Relaxed structures from a DFT study of Bi on C's site at the coherent twin boundary on (111) in C (Fd-3m)

They can include metastable forms and reference structures, such as a clean host or a free molecule. Learned potentials proposed many of the starting structures, and made any amorphous part.

A guest at one site (BiC431, charge +1), relaxed in r2SCAN:
432
Lattice="7.5515 -4.3599 0 0 8.7197 0 0 0 37.0507" pbc="T T T"
C 6.292 -2.179 1.478
C 0.002 0.001 1.475
C 2.517 0 1.48
C 5.032 0.001 1.475
C 7.55 0.001 1.478
C 1.259 2.18 1.48
C 3.776 2.18 1.48
C 6.294 2.181 1.478
C 2.517 4.358 1.475
C 5.035 4.36 1.478
C 1.259 6.538 1.478
C 3.776 6.538 1.478
C 5.034 -2.907 1.991
C 1.259 -0.727 1.99
C 3.776 -0.727 1.99
C 6.288 -0.724 1.986
C 0 1.453 1.99
C 2.517 1.453 1.995
C 5.034 1.453 1.99
C 1.258 3.633 1.99
C 3.776 3.633 1.99
C 6.298 3.636 1.986
C 0 5.813 1.991
C 2.517 5.807 1.986
C 5.034 -2.907 3.531
C 7.548 -2.904 3.528
C 3.775 -0.731 3.528
C 6.284 -0.721 3.519
C 2.517 1.453 3.538
C 5.038 1.456 3.528
C 1.254 3.635 3.528
C 3.78 3.635 3.528
C 6.302 3.638 3.519
C 0 5.813 3.531
C 2.517 5.803 3.519
C 1.259 7.989 3.528
C 6.295 -3.63 4.043
C 5.03 -1.453 4.043
C 7.533 -1.443 4.024
C 1.256 0.725 4.046
C 3.778 0.725 4.046
C 6.291 0.73 4.043
C 2.517 2.909 4.046
C 5.053 2.917 4.024
C 1.257 5.083 4.043
C 3.777 5.083 4.043
C 2.517 7.245 4.024
C 0.004 7.267 4.043
C 7.517 -1.434 5.543
C 5.068 2.926 5.543
C 2.517 7.227 5.543
C 6.293 -3.627 5.587
C 5.028 -1.456 5.587
C 1.246 0.719 5.589
C 3.788 0.719 5.589
C 6.292 0.733 5.587
C 2.517 2.921 5.589
C 1.253 5.083 5.587
C 3.781 5.083 5.587
C 0.006 7.263 5.587
C 6.276 -2.174 6.101
C 2.517 -0.072 6.055
C 5.038 -0.002 6.108
C 7.538 0.012 6.101
C 1.196 2.216 6.055
C 3.838 2.216 6.055
C 6.31 2.186 6.101
C 2.517 4.365 6.108
C 5.047 4.372 6.101
C 7.547 4.357 6.108
C 1.255 6.522 6.101
C 3.779 6.522 6.101
C 2.517 -0.345 7.543
C 0.96 2.352 7.543
C 4.074 2.352 7.543
C 6.235 -2.169 7.666
C 5.036 -0.001 7.656
C 7.513 0.045 7.666
C 6.351 2.191 7.666
C 2.517 4.362 7.656
C 5.073 4.405 7.666
C 7.55 4.359 7.656
C 1.239 6.484 7.666
C 3.795 6.484 7.666
C 5.034 -2.907 8.188
C 7.461 -2.877 8.174
C 3.795 -0.82 8.174
C 6.276 -0.717 8.191
Bi 2.517 1.453 8.233
C 5.124 1.483 8.174
C 6.31 3.643 8.191
C 1.188 3.697 8.174
C 3.846 3.697 8.174
C 0 5.813 8.188
C 2.517 5.793 8.191
C 1.239 7.9 8.174
C 5.034 -2.907 9.774
C 7.54 -2.899 9.783
C 3.775 -0.74 9.783
C 6.288 -0.724 9.771
C 5.046 1.461 9.783
C 1.246 3.639 9.783
C 3.788 3.639 9.783
C 6.297 3.636 9.771
C 0 5.813 9.774
C 2.517 5.808 9.771
C 1.259 7.979 9.783
C 2.517 1.453 10.161
C 6.287 -2.175 10.3
C 5.035 -0.001 10.291
C 7.544 0.003 10.3
C 6.299 2.185 10.3
C 2.517 4.361 10.291
C 5.041 4.363 10.3
C 7.55 4.359 10.291
C 1.259 6.532 10.3
C 3.774 6.532 10.3
C 2.517 -0.038 10.393
C 1.225 2.199 10.393
C 3.808 2.199 10.393
C -0.001 0 11.846
C 5.034 0 11.846
C 2.517 4.36 11.846
C 6.288 -2.177 11.85
C 2.517 -0.038 11.904
C 7.546 0.002 11.85
C 1.225 2.199 11.904
C 3.809 2.199 11.904
C 6.297 2.183 11.85
C 5.039 4.362 11.85
C 1.259 6.534 11.85
C 3.775 6.534 11.85
C 6.293 -3.631 12.361
C 5.031 -1.454 12.361
C 7.534 -1.443 12.391
C 1.249 0.721 12.385
C 3.784 0.721 12.385
C 6.292 0.729 12.361
C 2.517 2.917 12.385
C 5.052 2.917 12.391
C 1.256 5.085 12.361
C 3.777 5.085 12.361
C 2.517 7.246 12.391
C 0.002 7.266 12.361
C 6.293 -3.632 13.906
C 5.033 -1.453 13.906
C 7.541 -1.447 13.92
C 1.254 0.724 13.917
C 3.78 0.724 13.917
C 6.292 0.728 13.906
C 2.517 2.911 13.917
C 5.044 2.913 13.92
C 1.258 5.085 13.906
C 3.776 5.085 13.906
C 0.001 7.267 13.906
C 2.517 7.254 13.92
C 5.034 -2.907 14.418
C 7.548 -2.905 14.425
C 3.776 -0.731 14.425
C 6.288 -0.724 14.426
C 2.517 1.453 14.423
C 5.038 1.455 14.425
C 1.255 3.635 14.425
C 3.778 3.635 14.425
C 6.297 3.636 14.426
C 0 5.813 14.418
C 2.517 5.807 14.426
C 1.258 7.989 14.425
C 5.034 -2.907 15.959
C 7.55 -2.906 15.962
C 3.776 -0.728 15.962
C 6.289 -0.725 15.962
C 2.517 1.453 15.961
C 5.035 1.454 15.962
C 1.257 3.634 15.962
C 3.776 3.634 15.962
C 6.296 3.635 15.962
C 0 5.813 15.959
C 2.517 5.809 15.962
C 1.258 7.991 15.962
C 6.291 -2.179 16.473
C 0 0 16.475
C 2.517 -0.001 16.472
C 5.033 0 16.475
C 7.55 0.001 16.473
C 1.258 2.18 16.472
C 3.776 2.18 16.472
C 6.294 2.18 16.473
C 2.517 4.359 16.475
C 5.035 4.361 16.473
C 1.258 6.538 16.473
C 3.775 6.538 16.473
C 6.292 -2.18 18.01
C 0 0 18.011
C 2.517 0 18.01
C 5.033 0 18.011
C 7.551 0 18.01
C 1.258 2.18 18.01
C 3.775 2.18 18.01
C 6.293 2.18 18.01
C 2.517 4.359 18.011
C 5.034 4.36 18.01
C 1.258 6.539 18.01
C 3.775 6.539 18.01
C 6.293 -3.633 18.522
C 2.517 -1.454 18.522
C 5.034 -1.453 18.522
C 1.258 0.727 18.522
C 3.775 0.727 18.522
C 6.292 0.727 18.522
C -0.001 2.907 18.522
C 2.517 2.906 18.522
C 5.034 2.907 18.522
C 1.258 5.086 18.522
C 3.775 5.086 18.522
C 0 7.266 18.522
C 6.293 -3.633 20.059
C 2.517 -1.454 20.059
C 5.034 -1.453 20.059
C 1.258 0.727 20.059
C 3.775 0.727 20.059
C 6.292 0.727 20.059
C -0.001 2.907 20.059
C 2.517 2.906 20.059
C 5.034 2.907 20.059
C 1.258 5.086 20.059
C 3.775 5.086 20.059
C 0 7.266 20.059
C 5.034 -2.907 20.571
C 1.258 -0.727 20.571
C 3.775 -0.727 20.571
C 6.292 -0.727 20.571
C 0 1.453 20.571
C 2.517 1.453 20.571
C 5.034 1.453 20.571
C 1.258 3.633 20.571
C 3.775 3.633 20.571
C 6.293 3.633 20.571
C 0 5.813 20.571
C 2.517 5.813 20.571
C 5.034 -2.907 22.108
C 1.258 -0.727 22.108
C 3.775 -0.727 22.108
C 6.292 -0.727 22.108
C 0 1.453 22.108
C 2.517 1.453 22.108
C 5.034 1.453 22.108
C 1.258 3.633 22.108
C 3.775 3.633 22.108
C 6.292 3.633 22.108
C 0 5.813 22.108
C 2.517 5.813 22.108
C 3.775 -2.18 22.62
C 6.292 -2.18 22.62
C 0 0 22.62
C 2.517 0 22.62
C 5.034 0 22.62
C 1.258 2.18 22.62
C 3.775 2.18 22.62
C 6.292 2.18 22.62
C 0 4.36 22.62
C 2.517 4.36 22.62
C 5.034 4.36 22.62
C 1.258 6.54 22.62
C 3.775 -2.18 24.157
C 6.292 -2.18 24.157
C 0 0 24.157
C 2.517 0 24.157
C 5.034 0 24.157
C 1.258 2.18 24.157
C 3.775 2.18 24.157
C 6.292 2.18 24.157
C 0 4.36 24.157
C 2.517 4.36 24.157
C 5.034 4.36 24.157
C 1.258 6.54 24.157
C 6.292 -3.633 24.669
C 2.517 -1.453 24.669
C 5.034 -1.453 24.669
C 1.258 0.727 24.669
C 3.775 0.727 24.669
C 6.292 0.727 24.669
C 0 2.906 24.669
C 2.517 2.906 24.669
C 5.034 2.906 24.669
C 1.258 5.086 24.669
C 3.775 5.086 24.669
C 0 7.266 24.669
C 6.293 -3.633 26.205
C 2.517 -1.453 26.205
C 5.034 -1.453 26.205
C 1.258 0.727 26.205
C 3.775 0.727 26.205
C 6.293 0.727 26.205
C 0 2.906 26.205
C 2.517 2.906 26.205
C 5.034 2.906 26.205
C 1.258 5.086 26.205
C 3.775 5.086 26.205
C 0 7.266 26.205
C 5.034 -2.907 26.72
C 1.258 -0.727 26.72
C 3.775 -0.727 26.72
C 6.293 -0.727 26.72
C 0 1.453 26.72
C 2.517 1.453 26.72
C 5.034 1.453 26.72
C 1.258 3.633 26.72
C 3.775 3.633 26.72
C 6.293 3.633 26.72
C 0 5.813 26.72
C 2.517 5.813 26.72
C 5.034 -2.907 28.281
C 1.258 -0.727 28.281
C 3.775 -0.727 28.281
C 6.293 -0.727 28.281
C 0 1.453 28.281
C 2.517 1.453 28.281
C 5.034 1.453 28.281
C 1.258 3.633 28.281
C 3.775 3.633 28.281
C 6.293 3.633 28.281
C 0 5.813 28.281
C 2.517 5.813 28.281
C 6.293 -3.633 28.797
C 2.517 -1.453 28.797
C 5.034 -1.453 28.797
C 1.258 0.727 28.797
C 3.775 0.727 28.797
C 6.293 0.727 28.797
C 0 2.906 28.797
C 2.517 2.906 28.797
C 5.034 2.906 28.797
C 1.258 5.086 28.797
C 3.775 5.086 28.797
C 0 7.266 28.797
C 6.293 -3.633 30.333
C 2.517 -1.453 30.333
C 5.034 -1.453 30.333
C 1.258 0.727 30.333
C 3.775 0.727 30.333
C 6.293 0.727 30.333
C 0 2.906 30.333
C 2.517 2.906 30.333
C 5.034 2.906 30.333
C 1.258 5.086 30.333
C 3.775 5.086 30.333
C 0 7.266 30.333
C 3.775 -2.18 30.845
C 6.293 -2.18 30.845
C 0 0 30.845
C 2.517 0 30.845
C 5.034 0 30.845
C 1.258 2.18 30.845
C 3.775 2.18 30.845
C 6.293 2.18 30.845
C 0 4.36 30.845
C 2.517 4.36 30.845
C 5.034 4.36 30.845
C 1.258 6.54 30.845
C 3.775 -2.18 32.382
C 6.293 -2.18 32.382
C 0 0 32.382
C 2.517 0 32.381
C 5.034 0 32.382
C 1.258 2.18 32.381
C 3.776 2.18 32.381
C 6.293 2.18 32.382
C 0 4.36 32.382
C 2.517 4.36 32.382
C 5.034 4.36 32.382
C 1.258 6.54 32.382
C 5.034 -2.907 32.893
C 1.258 -0.727 32.893
C 3.775 -0.727 32.893
C 6.293 -0.727 32.893
C 0 1.453 32.893
C 2.517 1.453 32.893
C 5.034 1.453 32.893
C 1.258 3.633 32.893
C 3.776 3.633 32.893
C 6.293 3.633 32.893
C 0 5.813 32.893
C 2.517 5.813 32.893
C 5.034 -2.907 34.43
C 1.258 -0.727 34.431
C 3.775 -0.727 34.431
C 6.293 -0.727 34.431
C 0 1.453 34.431
C 2.517 1.453 34.43
C 5.034 1.453 34.431
C 1.258 3.633 34.431
C 3.776 3.633 34.431
C 6.293 3.633 34.431
C 0 5.813 34.43
C 2.517 5.813 34.431
C 6.293 -3.633 34.942
C 2.517 -1.453 34.943
C 5.034 -1.453 34.942
C 1.259 0.727 34.942
C 3.775 0.727 34.942
C 6.293 0.727 34.942
C 0 2.906 34.943
C 2.517 2.906 34.942
C 5.034 2.906 34.943
C 1.258 5.086 34.942
C 3.776 5.086 34.942
C 0 7.266 34.942
C 6.293 -3.633 36.479
C 2.517 -1.453 36.48
C 5.034 -1.453 36.479
C 1.259 0.727 36.479
C 3.775 0.727 36.479
C 6.293 0.727 36.479
C 0 2.907 36.48
C 2.517 2.906 36.479
C 5.034 2.907 36.48
C 1.258 5.086 36.479
C 3.776 5.086 36.479
C 0 7.266 36.479
C 3.776 -2.18 36.991
C 6.292 -2.18 36.991
C 0.001 0.001 36.99
C 2.517 0 36.992
C 5.033 0.001 36.99
C 1.259 2.18 36.992
C 3.775 2.18 36.992
C 6.293 2.18 36.991
C 0 4.36 36.991
C 2.517 4.358 36.99
C 5.034 4.36 36.991
C 1.258 6.539 36.991

A guest at one site (BiC431, charge +1), relaxed in r2SCAN:
432
Lattice="7.5515 -4.3599 0 0 8.7197 0 0 0 37.0507" pbc="T T T"
C 3.772 -2.177 1.471
C 6.29 -2.177 1.473
C 0 0 1.476
C 2.521 0.001 1.473
C 5.034 0 1.479
C 1.262 2.182 1.473
C 3.78 2.182 1.471
C 6.292 2.176 1.473
C 0 4.355 1.471
C 2.517 4.36 1.479
C 5.031 4.361 1.473
C 1.259 6.536 1.473
C 5.024 -2.901 1.978
C 1.263 -0.729 1.982
C 3.776 -0.726 1.99
C 6.292 -0.727 1.99
C 0 1.458 1.982
C 2.527 1.459 1.978
C 5.035 1.453 1.99
C 1.259 3.633 1.99
C 3.776 3.634 1.99
C 6.289 3.631 1.982
C 0 5.802 1.978
C 2.517 5.813 1.99
C 5.018 -2.897 3.507
C 1.269 -0.732 3.515
C 3.777 -0.725 3.535
C 6.291 -0.726 3.535
C 0 1.465 3.515
C 2.534 1.463 3.507
C 5.035 1.452 3.535
C 1.261 3.634 3.535
C 3.775 3.635 3.535
C 6.283 3.628 3.515
C 0 5.794 3.507
C 2.517 5.811 3.535
C 6.259 -3.614 3.996
C 2.522 -1.456 4.048
C 5.032 -1.451 4.047
C 1.293 0.746 3.996
C 3.779 0.728 4.047
C 6.292 0.724 4.047
C 0 2.912 4.048
C 2.519 2.908 4.047
C 5.029 2.904 4.048
C 1.259 5.084 4.047
C 3.773 5.087 4.047
C 0 7.227 3.996
C 6.262 -3.615 5.507
C 1.29 0.745 5.507
C 0 7.23 5.507
C 2.528 -1.459 5.6
C 5.035 -1.451 5.6
C 3.777 0.725 5.6
C 6.291 0.726 5.6
C 0 2.919 5.6
C 2.517 2.909 5.6
C 5.024 2.9 5.6
C 1.261 5.086 5.6
C 3.775 5.085 5.6
C 0 0 5.736
C 3.786 -2.186 6.126
C 6.297 -2.164 6.114
C 2.529 -0.012 6.114
C 5.034 0 6.12
C 1.255 2.196 6.114
C 3.765 2.174 6.126
C 6.277 2.176 6.114
C 5.023 4.348 6.114
C 0 4.372 6.126
C 2.517 4.36 6.12
C 1.275 6.535 6.114
C 3.792 -2.189 7.682
C 6.269 -2.091 7.699
Bi 0 0 7.662
C 2.606 -0.024 7.699
C 5.034 0 7.677
C 6.228 2.115 7.699
C 3.759 2.17 7.682
C 1.283 2.269 7.699
C 4.945 4.336 7.699
C 0 4.379 7.682
C 2.517 4.36 7.677
C 1.324 6.475 7.699
C 5.033 -2.906 8.221
C 3.836 -0.733 8.202
C 6.269 -0.671 8.202
C 4.999 1.405 8.202
C 2.519 1.454 8.221
C 3.716 3.627 8.202
C 1.283 3.688 8.202
C 0 5.812 8.221
C 2.553 5.765 8.202
C 1.566 -0.904 8.344
C 0 1.808 8.344
C 5.986 3.456 8.344
C 5.037 -2.908 9.797
C 1.325 -0.765 9.846
C 3.796 -0.73 9.791
C 6.286 -0.708 9.791
C 5.021 1.438 9.791
C 0 1.53 9.846
C 2.514 1.452 9.797
C 3.756 3.63 9.791
C 6.227 3.595 9.846
C 1.266 3.652 9.791
C 0 5.817 9.797
C 2.53 5.798 9.791
C 3.782 -2.183 10.309
C 6.282 -2.157 10.337
C 0 0 10.306
C 2.543 -0.002 10.337
C 5.034 0 10.317
C 1.27 2.203 10.337
C 3.77 2.177 10.309
C 6.279 2.159 10.337
C 0 4.367 10.309
C 2.517 4.36 10.317
C 5.009 4.358 10.337
C 1.273 6.518 10.337
C 0 0 11.849
C 3.776 -2.18 11.856
C 6.285 -2.171 11.866
C 2.529 0.002 11.866
C 5.034 0 11.86
C 1.267 2.189 11.866
C 3.775 2.18 11.856
C 6.289 2.168 11.866
C 0 4.361 11.856
C 2.517 4.36 11.86
C 5.022 4.362 11.866
C 1.263 6.528 11.866
C 6.289 -3.631 12.366
C 2.52 -1.455 12.372
C 5.031 -1.451 12.376
C 1.263 0.729 12.366
C 3.78 0.729 12.376
C 6.293 0.722 12.376
C 0 2.91 12.372
C 2.521 2.909 12.376
C 5.031 2.905 12.372
C 1.259 5.082 12.376
C 3.772 5.088 12.376
C 0 7.262 12.366
C 6.293 -3.633 13.906
C 2.518 -1.454 13.91
C 5.032 -1.452 13.912
C 1.259 0.727 13.906
C 3.778 0.728 13.912
C 6.293 0.724 13.912
C 0 2.908 13.91
C 2.519 2.908 13.912
C 5.033 2.906 13.91
C 1.259 5.084 13.912
C 3.774 5.088 13.912
C 0 7.266 13.906
C 5.034 -2.906 14.421
C 1.259 -0.727 14.419
C 3.776 -0.726 14.423
C 6.293 -0.727 14.423
C 0 1.453 14.419
C 2.518 1.454 14.421
C 5.035 1.453 14.423
C 1.259 3.633 14.423
C 3.776 3.634 14.423
C 6.293 3.633 14.419
C 0 5.812 14.421
C 2.517 5.813 14.423
C 5.035 -2.907 15.958
C 1.258 -0.727 15.957
C 3.776 -0.726 15.96
C 6.293 -0.727 15.96
C 0 1.453 15.957
C 2.517 1.453 15.958
C 5.035 1.453 15.96
C 1.259 3.633 15.96
C 3.776 3.634 15.96
C 6.293 3.633 15.957
C 0 5.813 15.958
C 2.517 5.813 15.96
C 3.776 -2.18 16.471
C 6.293 -2.18 16.47
C 0 0 16.469
C 2.517 0 16.47
C 5.034 0 16.471
C 1.259 2.18 16.47
C 3.776 2.18 16.471
C 6.293 2.18 16.47
C 0 4.36 16.471
C 2.517 4.36 16.471
C 5.035 4.36 16.47
C 1.258 6.54 16.47
C 3.776 -2.18 18.008
C 6.293 -2.18 18.007
C 0 0 18.007
C 2.517 0 18.007
C 5.034 0 18.008
C 1.259 2.18 18.007
C 3.776 2.18 18.008
C 6.293 2.18 18.007
C 0 4.36 18.008
C 2.517 4.36 18.008
C 5.035 4.36 18.007
C 1.259 6.54 18.007
C 6.293 -3.633 18.519
C 2.517 -1.453 18.519
C 5.035 -1.453 18.519
C 1.259 0.727 18.519
C 3.776 0.727 18.519
C 6.293 0.727 18.519
C 0 2.907 18.519
C 2.517 2.907 18.519
C 5.035 2.907 18.519
C 1.259 5.087 18.519
C 3.776 5.087 18.519
C 0 7.267 18.519
C 6.293 -3.633 20.056
C 2.517 -1.453 20.056
C 5.035 -1.453 20.056
C 1.259 0.727 20.056
C 3.776 0.727 20.056
C 6.293 0.727 20.056
C 0 2.907 20.056
C 2.517 2.907 20.056
C 5.034 2.907 20.056
C 1.259 5.087 20.056
C 3.776 5.087 20.056
C 0 7.267 20.056
C 5.035 -2.907 20.568
C 1.259 -0.727 20.568
C 3.776 -0.727 20.568
C 6.293 -0.727 20.568
C 0 1.453 20.568
C 2.517 1.453 20.568
C 5.034 1.453 20.568
C 1.259 3.633 20.568
C 3.776 3.633 20.568
C 6.293 3.633 20.568
C 0 5.813 20.568
C 2.517 5.813 20.568
C 5.034 -2.907 22.105
C 1.259 -0.727 22.105
C 3.776 -0.727 22.105
C 6.293 -0.727 22.105
C 0 1.453 22.105
C 2.517 1.453 22.105
C 5.034 1.453 22.105
C 1.259 3.633 22.105
C 3.776 3.633 22.105
C 6.293 3.633 22.105
C 0 5.813 22.105
C 2.517 5.813 22.105
C 3.776 -2.18 22.617
C 6.293 -2.18 22.617
C 0 0 22.617
C 2.517 0 22.617
C 5.034 0 22.617
C 1.259 2.18 22.617
C 3.776 2.18 22.617
C 6.293 2.18 22.617
C 0 4.36 22.617
C 2.517 4.36 22.617
C 5.034 4.36 22.617
C 1.259 6.54 22.617
C 3.776 -2.18 24.154
C 6.293 -2.18 24.154
C 0 0 24.154
C 2.517 0 24.154
C 5.034 0 24.154
C 1.259 2.18 24.154
C 3.776 2.18 24.154
C 6.293 2.18 24.154
C 0 4.36 24.154
C 2.517 4.36 24.154
C 5.034 4.36 24.154
C 1.259 6.54 24.154
C 6.293 -3.633 24.666
C 2.517 -1.453 24.666
C 5.034 -1.453 24.666
C 1.259 0.727 24.666
C 3.776 0.727 24.666
C 6.293 0.727 24.666
C 0 2.907 24.666
C 2.517 2.907 24.666
C 5.034 2.907 24.666
C 1.259 5.087 24.666
C 3.776 5.087 24.666
C 0 7.266 24.666
C 6.293 -3.633 26.201
C 2.517 -1.453 26.201
C 5.034 -1.453 26.201
C 1.259 0.727 26.201
C 3.776 0.727 26.201
C 6.293 0.727 26.201
C 0 2.907 26.201
C 2.517 2.907 26.201
C 5.034 2.907 26.201
C 1.259 5.087 26.201
C 3.776 5.087 26.201
C 0 7.266 26.201
C 5.034 -2.907 26.717
C 1.259 -0.727 26.717
C 3.776 -0.727 26.717
C 6.293 -0.727 26.717
C 0 1.453 26.717
C 2.517 1.453 26.717
C 5.034 1.453 26.717
C 1.259 3.633 26.717
C 3.776 3.633 26.717
C 6.293 3.633 26.717
C 0 5.813 26.717
C 2.517 5.813 26.717
C 5.034 -2.907 28.278
C 1.259 -0.727 28.278
C 3.776 -0.727 28.278
C 6.293 -0.727 28.278
C 0 1.453 28.278
C 2.517 1.453 28.278
C 5.034 1.453 28.278
C 1.259 3.633 28.278
C 3.776 3.633 28.278
C 6.293 3.633 28.278
C 0 5.813 28.278
C 2.517 5.813 28.278
C 6.293 -3.633 28.793
C 2.517 -1.453 28.793
C 5.034 -1.453 28.793
C 1.259 0.727 28.793
C 3.776 0.727 28.793
C 6.293 0.727 28.793
C 0 2.907 28.793
C 2.517 2.907 28.793
C 5.035 2.907 28.793
C 1.259 5.087 28.793
C 3.776 5.087 28.793
C 0 7.266 28.793
C 6.293 -3.633 30.329
C 2.517 -1.453 30.329
C 5.034 -1.453 30.329
C 1.259 0.727 30.329
C 3.776 0.727 30.329
C 6.293 0.727 30.329
C 0 2.907 30.329
C 2.517 2.907 30.329
C 5.035 2.907 30.329
C 1.259 5.087 30.329
C 3.776 5.087 30.329
C 0 7.266 30.329
C 3.776 -2.18 30.841
C 6.293 -2.18 30.841
C 0 0 30.841
C 2.517 0 30.841
C 5.035 0 30.841
C 1.259 2.18 30.841
C 3.776 2.18 30.841
C 6.293 2.18 30.841
C 0 4.36 30.841
C 2.517 4.36 30.841
C 5.035 4.36 30.841
C 1.259 6.54 30.841
C 3.776 -2.18 32.378
C 6.293 -2.18 32.378
C 0 0 32.377
C 2.517 0 32.378
C 5.035 0 32.378
C 1.259 2.18 32.378
C 3.776 2.18 32.378
C 6.293 2.18 32.378
C 0 4.36 32.378
C 2.517 4.36 32.378
C 5.035 4.36 32.378
C 1.259 6.54 32.378
C 5.034 -2.906 32.89
C 1.259 -0.726 32.889
C 3.776 -0.726 32.889
C 6.293 -0.727 32.889
C 0 1.453 32.889
C 2.517 1.453 32.89
C 5.035 1.453 32.889
C 1.259 3.633 32.889
C 3.776 3.633 32.889
C 6.293 3.633 32.889
C 0 5.813 32.89
C 2.517 5.813 32.889
C 5.034 -2.906 34.427
C 1.259 -0.726 34.427
C 3.776 -0.726 34.426
C 6.293 -0.727 34.426
C 0 1.453 34.426
C 2.518 1.453 34.427
C 5.035 1.453 34.426
C 1.259 3.633 34.426
C 3.776 3.633 34.426
C 6.293 3.633 34.426
C 0 5.813 34.427
C 2.517 5.813 34.426
C 6.293 -3.633 34.939
C 2.517 -1.453 34.937
C 5.034 -1.453 34.938
C 1.259 0.727 34.939
C 3.776 0.727 34.938
C 6.293 0.726 34.938
C 0 2.906 34.937
C 2.518 2.907 34.938
C 5.035 2.907 34.937
C 1.259 5.086 34.938
C 3.775 5.087 34.938
C 0 7.266 34.939
C 6.293 -3.633 36.476
C 2.517 -1.453 36.474
C 5.033 -1.453 36.476
C 1.259 0.727 36.477
C 3.777 0.727 36.476
C 6.293 0.725 36.476
C 0 2.906 36.474
C 2.518 2.907 36.476
C 5.035 2.907 36.474
C 1.259 5.085 36.476
C 3.775 5.087 36.476
C 0 7.266 36.476
C 3.773 -2.178 36.986
C 6.292 -2.179 36.987
C 0 0 36.989
C 2.519 0 36.987
C 5.034 0 36.989
C 1.26 2.181 36.987
C 3.779 2.182 36.986
C 6.293 2.179 36.987
C 0 4.357 36.986
C 2.517 4.36 36.989
C 5.033 4.36 36.987
C 1.259 6.538 36.987
